Relaxed surfaces of Ge3P4 (I-42m)

Miller indices refer to the conventional cell with roughly a = 5.2 Å, c = 10.5 Å. A slab's termination, or an adsorbate's site, needn't be the most stable one. Unless it was free, the lattice is the bulk crystal's, which may come from another functional.

A (001) slab (18 Ge and 24 P atoms), relaxed in r2SCAN:
42
Lattice="5.2425 0 0 0 10.485 0 0 0 29.6477" pbc="T T F"
Ge 0.597 0.628 7.134
P 3.813 1.416 8.088
P 0.768 4.489 8.15
P 1.378 9.089 8.094
P 4.386 6.069 8.159
Ge 2.635 0.002 9.535
Ge 5.153 2.738 9.544
Ge 2.582 5.264 9.573
Ge 0.03 7.82 9.551
P 1.129 1.223 10.919
P 1.252 6.5 11.041
P 4.074 9.287 10.974
P 3.904 4.018 11.05
Ge 2.518 2.581 12.229
Ge 2.648 7.911 12.215
P 4.006 1.175 13.387
P 1.099 4.048 13.384
P 4.037 6.429 13.373
P 1.186 9.323 13.379
Ge 5.185 2.615 14.844
Ge 2.564 5.249 14.804
Ge 5.225 7.868 14.801
Ge 2.604 10.48 14.847
P 1.416 1.435 16.275
P 3.72 3.816 16.264
P 1.385 6.689 16.261
P 3.807 9.026 16.268
Ge 5.14 5.283 17.419
Ge 0.027 10.438 17.433
P 3.873 1.364 18.607
P 1.283 3.846 18.598
P 3.75 6.64 18.728
P 1.453 9.062 18.673
Ge 2.651 0.044 20.096
Ge 5.203 2.6 20.074
Ge 2.532 5.126 20.104
Ge 0.014 7.862 20.112
P 1.764 1.795 21.489
P 3.389 3.374 21.498
P 1.192 6.448 21.56
P 3.999 9.259 21.553
Ge 3.218 7.236 22.514

A (001) slab (9 Ge and 12 P atoms), relaxed in r2SCAN with the first 7 atoms held:
21
Lattice="5.2425 0 0 0 5.2425 0 0 0 28.4647" pbc="T T F"
Ge 2.621 2.621 12.199
P 1.189 1.189 13.382
P 4.054 4.054 13.382
Ge 2.621 0 14.824
Ge 0 2.621 14.824
P 3.81 1.433 16.265
P 1.433 3.81 16.265
Ge 0 0 6.808
P 1.393 1.393 8.125
P 3.85 3.85 8.125
Ge 2.621 0 9.569
Ge 0 2.621 9.569
P 4.053 1.19 11.012
P 1.19 4.053 11.012
Ge 0 0 17.487
P 1.54 1.54 18.552
P 3.702 3.702 18.552
Ge 2.621 0 20.006
Ge 0 2.621 20.006
P 4.452 0.79 21.422
P 0.79 4.452 21.422

A (100) slab (12 Ge and 16 P atoms), relaxed in r2SCAN:
28
Lattice="5.2425 0 0 0 10.4985 0 0 0 24.6288" pbc="T T F"
P 0.797 0.794 7.105
P 4.446 9.704 7.105
Ge 5.049 2.53 8.41
Ge 0.193 7.969 8.41
Ge 2.621 0 8.501
P 1.388 3.962 9.472
P 3.855 6.536 9.472
P 3.935 1.229 9.959
P 1.307 9.27 9.959
Ge 0 5.249 10.885
Ge 2.514 2.666 11.06
Ge 2.728 7.833 11.06
P 1.166 1.136 12.224
P 4.077 9.362 12.224
P 3.787 4.113 12.405
P 1.455 6.385 12.405
Ge 5.136 2.583 13.569
Ge 0.107 7.915 13.569
Ge 2.621 0 13.744
P 1.314 4.021 14.67
P 3.928 6.478 14.67
P 4.009 1.287 15.156
P 1.234 9.211 15.156
Ge 0 5.249 16.128
Ge 2.428 2.719 16.219
Ge 2.815 7.779 16.219
P 3.418 4.455 17.524
P 1.824 6.044 17.524

A (101) slab (9 Ge and 12 P atoms), relaxed in r2SCAN with the first 7 atoms held:
21
Lattice="5.2425 0 0 -2.6213 5.8673 0 0 0 27.3331" pbc="T T F"
Ge 2.621 0.006 11.64
P -1.433 4.053 12.06
Ge 0 2.354 12.813
P 3.81 0.656 13.566
Ge 2.621 4.702 13.985
P 1.433 2.773 14.623
P -1.189 5.461 15.693
Ge 2.243 2.752 7.082
P 1.259 0.522 7.368
Ge 0.157 4.605 8.103
P 3.88 2.958 8.772
Ge 0 1.084 9.272
P 1.443 5.077 10.009
P 1.42 1.916 10.98
Ge -0.027 3.512 16.282
P 3.817 1.769 16.89
Ge 0.09 0.1 17.556
P 1.283 4.115 18.167
Ge 2.963 2.485 19.017
P 1.382 0.486 19.478
P -0.184 4.503 19.79

A (110) slab (24 Ge and 32 P atoms), relaxed in r2SCAN:
56
Lattice="6.4262 0 0 -2.1274 12.1122 0 0 0 28.728" pbc="T T F"
P 0.284 11.249 7.024
Ge 0.23 0.345 7.177
P 0.563 9.084 7.219
P 0.808 4.767 7.761
P 3.328 2.333 8.602
Ge 0.942 2.537 8.615
Ge 2.909 9.204 8.621
P -0.889 8.282 8.715
Ge 3.409 0.027 8.938
Ge -0.526 5.911 9.035
P 3.484 11.42 9.102
P 4.214 5.396 10.548
Ge 4.296 3.025 10.613
P 2.194 8.133 10.617
P -0.032 1.999 10.711
Ge 0.087 9.13 10.716
P -0.113 11.471 10.715
P 1.219 5.345 12.283
P 3.389 11.426 12.372
Ge 1.077 3.005 12.505
Ge -1.021 6.063 12.479
Ge 3.26 9.078 12.494
Ge 3.274 0.019 12.569
P 3.339 2.379 12.666
P -0.924 8.399 12.692
P 4.347 5.08 14.323
Ge 2.199 6.036 14.313
P 1.987 8.371 14.335
P -0.163 2.315 14.393
P 0.07 11.136 14.405
Ge -2.078 12.093 14.415
P 3.353 2.343 16.036
P -0.938 8.435 16.062
Ge 3.255 0.006 16.249
Ge 1.111 3.022 16.234
Ge -1.002 6.075 16.159
Ge 3.227 9.061 16.223
P 1.24 5.37 16.356
P 3.368 11.401 16.446
Ge 4.363 3.074 18.012
P 4.164 5.415 18.013
P 2.118 8.055 18.017
P 0.045 2.077 18.111
Ge 0.02 9.081 18.115
P -0.063 11.452 18.18
P 1.335 5.363 19.626
Ge 1.624 11.968 19.693
Ge -0.868 6.083 19.79
P 3.388 2.226 20.013
Ge 0.759 3.148 20.107
P -0.949 8.389 20.126
Ge 3.091 8.593 20.113
P 2.958 10.823 20.967
P 4.84 3.028 21.509
Ge 2.38 6.401 21.551
P 4.561 5.193 21.704
